Relaxed structures from a DFT study of these cases:
- tricarbonyl(trimethylenemethane)ruthenium adsorbed on a full inhibitor layer of 2,2,6,6-tetramethyl-3,5-heptanedione (enol) (bound by Hthd + NH2* → C11H19O2* + NH3; 1.7 per nm²) on amorphous Si3N4 with 4.3 NH2 and 4.3 NH per nm²
- the reaction [C11H19O2]* + Ru(tmm)(CO)3 → [C11H19O2]Ru(tmm)(CO)2* + CO (Ru(tmm)(CO)3 = tricarbonyl(trimethylenemethane)ruthenium) at a full inhibitor layer of 2,2,6,6-tetramethyl-3,5-heptanedione (enol) (bound by Hthd + NH2* → C11H19O2* + NH3; 1.7 per nm²) on amorphous Si3N4 with 4.3 NH2 and 4.3 NH per nm²
- the reaction N-H* + Ru(tmm)(CO)3 → N-Ru(CO)3(tmm·H)* (Ru(tmm)(CO)3 = tricarbonyl(trimethylenemethane)ruthenium) at a full inhibitor layer of 2,2,6,6-tetramethyl-3,5-heptanedione (enol) (bound by Hthd + NH2* → C11H19O2* + NH3; 1.7 per nm²) on amorphous Si3N4 with 4.3 NH2 and 4.3 NH per nm²
- the reaction Ru(tmm)(CO)3 → Ru(tmm)(CO)2* + CO (Ru(tmm)(CO)3 = tricarbonyl(trimethylenemethane)ruthenium) at a full inhibitor layer of 2,2,6,6-tetramethyl-3,5-heptanedione (enol) (bound by Hthd + NH2* → C11H19O2* + NH3; 1.7 per nm²) on amorphous Si3N4 with 4.3 NH2 and 4.3 NH per nm²
- tricarbonyl(trimethylenemethane)ruthenium adsorbed on a full inhibitor layer of 2,2,6,6-tetramethyl-3,5-heptanedione (enol) (bound by Hthd + NH2* → C11H19O2* + NH3; 1.7 per nm²), less one molecule per cell, on amorphous Si3N4 with 4.3 NH2 and 4.3 NH per nm²
- the reaction N-H* + Ru(tmm)(CO)3 → N-Ru(CO)3(tmm·H)* (Ru(tmm)(CO)3 = tricarbonyl(trimethylenemethane)ruthenium) at a full inhibitor layer of 2,2,6,6-tetramethyl-3,5-heptanedione (enol) (bound by Hthd + NH2* → C11H19O2* + NH3; 1.7 per nm²), less one molecule per cell, on amorphous Si3N4 with 4.3 NH2 and 4.3 NH per nm²
- the reaction Ru(tmm)(CO)3 → Ru(tmm)(CO)2* + CO (Ru(tmm)(CO)3 = tricarbonyl(trimethylenemethane)ruthenium) at a full inhibitor layer of 2,2,6,6-tetramethyl-3,5-heptanedione (enol) (bound by Hthd + NH2* → C11H19O2* + NH3; 1.7 per nm²), less one molecule per cell, on amorphous Si3N4 with 4.3 NH2 and 4.3 NH per nm²
- the reaction [C11H19O2]* + Ru(tmm)(CO)3 → [C11H19O2]Ru(tmm)(CO)2* + CO (Ru(tmm)(CO)3 = tricarbonyl(trimethylenemethane)ruthenium) at a full inhibitor layer of 2,2,6,6-tetramethyl-3,5-heptanedione (enol) (bound by Hthd + NH2* → C11H19O2* + NH3; 1.7 per nm²), less one molecule per cell, on amorphous Si3N4 with 4.3 NH2 and 4.3 NH per nm²

They can include metastable forms and reference structures, such as a clean host or a free molecule. Learned potentials proposed many of the starting structures, and made any amorphous part.

A slab (C17H51N45O4RuSi31), relaxed in r2SCAN+rVV10 with the first 39 atoms held:
149
Lattice="10.7284 0 0 0.5929 10.8538 0 0 0 32.5" pbc="T T F"
H 2.188 4.547 6
H 5.754 2.33 6.18
H 10.494 4.261 6.169
H 3.997 7.335 6.398
H 6.981 8.052 6.418
H 3.483 2.948 6.589
H 6.258 10.457 6.727
H 5.228 4.859 6.786
Si 1.007 4.577 6.898
H 1.956 8.568 7.009
H 10.335 1.802 7.179
N 3.734 6.919 7.282
Si 5.192 1.868 7.478
N 3.711 2.662 7.536
N 8.811 6.255 7.483
H 2.967 10.382 7.474
N 5.474 0.144 7.553
H 8.732 0.884 7.606
H 11.187 8.916 7.608
N 0.959 6.191 7.706
Si 7.428 7.49 7.714
N 8.138 0.096 7.828
Si 4.791 5.75 7.882
Si 2.231 7.385 7.867
N 10.335 8.554 8.019
N 1.193 3.546 8.275
Si 10.277 6.88 8.401
N 3.258 10.443 8.433
Si 10.619 2.415 8.501
N 6.178 6.616 8.522
Si 6.697 0.455 8.707
N 6.376 2.136 8.839
Si 2.889 3.427 8.774
Si 9.291 9.658 8.783
Si 8.696 4.95 8.914
N 7.897 8.588 8.904
N 9.094 3.269 8.985
N 3.942 4.813 9.137
N 2.371 7.853 9.543
Si 2.261 0.795 9.619
N 0.538 1.133 9.559
Si 3.486 9.259 9.629
Si 7.498 3.029 9.837
N 9.792 5.974 9.78
N 7.275 4.742 9.893
N 3.066 2.268 10.012
N 4.981 8.626 9.997
Si 6.638 8.92 10.037
Si 6.424 6.2 10.215
N 7.102 10.532 10.347
N 9.645 10.511 10.316
Si 3.924 5.087 10.827
N 3.429 10.558 10.81
Si 10.527 0.258 10.893
Si 1.972 7.057 11.098
N 7.022 7.597 11.109
N 5.014 6.278 11.246
N 2.301 5.333 11.276
Si 10.036 5.743 11.431
N 7.793 2.461 11.452
Si 8.425 10.322 11.513
Si 3.644 2.448 11.643
N 4.625 3.789 11.621
Si 4.716 7.941 11.614
N 0.967 9.67 11.598
N 10.525 4.106 11.75
N 0.388 7.042 11.75
N 3.044 7.986 12.134
N 4.738 1.272 12.26
N 10.491 1.349 12.268
Si 9.444 2.772 12.259
Si 4.382 10.706 12.264
Si 1.424 4.247 12.37
Si 10.643 8.561 12.414
N 8.967 8.848 12.377
H 5.105 4.001 12.493
N 8.744 6.024 12.513
Si 7.918 7.5 12.55
Si 6.466 1.775 12.551
N 2.203 2.699 12.614
N 5.246 9.275 12.604
Si 2.148 9.353 12.821
N 7.377 0.372 12.884
Si 1.261 1.376 13.232
H 8.534 5.286 13.176
N 2.925 10.829 13.311
H 5.825 9.145 13.427
N 6.246 2.895 13.826
H 8.04 10.77 13.779
N 9.117 3.255 13.878
N 0.875 8.796 13.858
N 1.293 4.884 13.977
H 1.011 5.854 14.039
N 7.009 7.606 14.024
H 7.082 3.321 14.205
H 9.935 3.745 14.234
H 6.31 6.883 14.162
H 5.585 2.648 14.549
H 8.909 2.521 14.554
H 2.097 4.734 14.573
H 0.974 8.154 14.629
H 3.562 1.591 14.809
O 0.765 1.659 14.813
H 7.584 7.632 14.858
H 8.034 4.799 15.377
H 9.57 8.829 15.405
H 7.449 10.216 15.553
H 2.928 2.976 15.711
H 3.746 10.088 15.65
C 3.342 1.971 15.806
C 0.99 1.016 15.962
O 8.708 1.508 16.12
H 10.465 4.53 16.06
H 4.278 2.041 16.366
C 7.789 4.943 16.422
C 9.29 0.478 16.53
C 9.572 8.825 16.497
C 10.719 0.381 16.641
C 2.395 1.053 16.578
C 7.578 10.318 16.633
C 3.601 10.499 16.65
H 6.788 5.288 16.655
H 10.594 8.626 16.826
H 6.589 0.434 16.929
H 8.945 8.006 16.859
C 9.039 10.152 17.047
C 10.125 4.67 17.08
H 6.98 9.535 17.105
H 2.969 9.816 17.222
H 4.568 10.561 17.152
C 8.841 5.229 17.339
H 0.925 10.602 17.452
Ru 8.502 3.229 17.735
H 10.9 4.807 17.825
C 2.264 1.616 18.007
H 1.782 2.596 17.995
C 6.825 2.646 18.335
H 3.258 1.724 18.443
C 9.109 10.118 18.586
H 1.675 0.966 18.653
C 8.437 5.13 18.723
O 5.786 2.401 18.775
H 8.569 9.235 18.938
H 8.052 0.147 19.023
H 7.438 5.455 18.994
H 10.134 10.052 18.954
C 9.507 2.389 19.079
H 9.189 5.253 19.493
O 10.118 2.007 19.978
